Relaxed structures from a DFT study of gaseous SiHFClI; name: chlorofluoroiodosilane

They can include metastable forms and fragments. An ion may have rearranged or come apart. Learned potentials proposed many of the starting structures.

The neutral form of SiHFClI (1 Cl, 1 F, 1 H, 1 I and 1 Si atoms, singlet), relaxed in ωB97X-D3(BJ):
5
pbc="F F F"
Si 0.162 0.011 -0.005
H 1.26 -0.753 -0.606
F 0.611 1.529 0.13
Cl -0.233 -0.699 1.851
I -1.799 -0.089 -1.37

The cation of SiHFClI (1 Cl, 1 F, 1 H, 1 I and 1 Si atoms, charge +1, doublet), relaxed in ωB97X-D3(BJ):
5
pbc="F F F"
Si 0.324 0.041 0.044
H 1.298 -0.8 -0.644
F 0.598 1.572 -0.097
Cl -0.304 -0.537 1.837
I -1.917 -0.275 -1.14

The anion of SiHFClI (1 Cl, 1 F, 1 H, 1 I and 1 Si atoms, charge -1, doublet), relaxed in ωB97X-D3(BJ):
5
pbc="F F F"
Si -0.157 -0.076 0.156
H 0.821 -1.067 -0.384
F 0.653 1.339 0.178
Cl 0.073 -0.578 2.3
I -1.389 0.381 -2.25
